Relaxed crystal structures

YScSb (P4/nmm), relaxed in r2SCAN:
{"group": "P4/nmm", "origin": 2, "cell": {"a": 4.34, "c": 8.186}, "sites": [["Y", "2c", 0.25, 0.25, 0.3499], ["Sc", "2a", 0.75, 0.25, 0], ["Sb", "2c", 0.25, 0.25, 0.7356]]}

YPdSb (P4/nmm), relaxed in r2SCAN:
{"group": "P4/nmm", "origin": 2, "cell": {"a": 4.424, "c": 6.969}, "sites": [["Y", "2c", 0.25, 0.25, 0.2986], ["Pd", "2a", 0.75, 0.25, 0], ["Sb", "2c", 0.25, 0.25, 0.7468]]}

Sc5Ge2Sb2 (Cmce), relaxed in r2SCAN:
{"group": "Cmce", "cell": {"a": 14.238, "b": 7.451, "c": 7.466}, "sites": [["Sc", "4a", 0, 0, 0], ["Sc", "16g", 0.1249, 0.1612, 0.3384], ["Ge", "8f", 0, 0.1411, 0.6396], ["Sb", "8d", 0.2051, 0, 0]]}
